Relaxed surfaces of YWN2 (P-1)

Miller indices refer to the conventional cell with roughly a = 6.4 Å, b = 6.5 Å, c = 5.6 Å, alpha = 107.2°, beta = 90.3°, gamma = 60.0°. A slab's termination, or an adsorbate's site, needn't be the most stable one. Unless it was free, the lattice is the bulk crystal's, which may come from another functional.

A (01-1) slab (24 N, 12 W and 12 Y atoms), relaxed in r2SCAN:
48
Lattice="6.3802 0 0 -3.1646 6.4538 0 0 0 26.985" pbc="T T F"
Y 3.969 2.449 7.578
Y 0.781 2.564 7.632
N 2.416 4.151 7.565
N 5.586 0.736 7.712
N -0.843 4.283 7.666
N 2.359 0.664 7.752
W -2.559 5.643 8.014
W 0.923 5.629 8.034
W 2.501 4.215 9.82
W -0.901 4.255 9.851
Y 2.372 0.989 10.035
N 3.925 2.686 9.956
N 0.836 2.791 10.001
N 0.842 5.696 10.017
N -2.452 5.819 10.012
Y 5.562 1.152 10.145
N 2.401 3.988 12.223
N -0.819 3.85 12.259
Y -2.378 5.633 12.264
Y 0.784 5.657 12.261
N 2.349 0.875 12.363
N 5.587 0.997 12.411
W 0.923 2.462 12.519
W 3.839 2.42 12.555
W 5.701 1.073 14.43
W 2.236 1.031 14.465
N 3.953 2.496 14.574
N 0.81 2.618 14.622
Y -0.79 4.29 14.724
Y 2.373 4.314 14.721
N 0.814 6.097 14.726
N -2.406 5.959 14.762
Y 3.978 2.341 16.84
N 2.323 0.702 16.984
N 5.614 0.807 17.029
Y 0.787 2.504 16.95
N 2.447 4.128 16.973
N -0.847 4.251 16.968
W 0.895 5.692 17.134
W -2.507 5.731 17.165
W -0.928 4.318 18.951
W 2.553 4.303 18.971
N 0.8 2.829 19.233
N 3.953 2.757 19.273
N 0.838 5.663 19.319
Y 2.378 0.929 19.353
Y 5.57 1.044 19.407
N -2.421 5.796 19.42
